Relaxed crystal structures

Ta8B11 (Imm2), relaxed in r2SCAN:
{"group": "Imm2", "cell": {"a": 3.257, "b": 6.245, "c": 19.359}, "sites": [["Ta", "2a", 0, 0, 0], ["Ta", "2a", 0, 0, 0.2704], ["Ta", "2b", 0, 0.5, 0.0003], ["Ta", "2b", 0, 0.5, 0.2729], ["Ta", "4d", 0, 0.2456, 0.1355], ["Ta", "4d", 0, 0.2489, 0.4064], ["B", "2a", 0, 0, 0.5898], ["B", "2a", 0, 0, 0.6816], ["B", "2a", 0, 0, 0.8692], ["B", "2b", 0, 0.5, 0.5884], ["B", "2b", 0, 0.5, 0.8666], ["B", "4d", 0, 0.25, 0.7264], ["B", "4d", 0, 0.2497, 0.8178], ["B", "4d", 0, 0.2521, 0.5392]]}
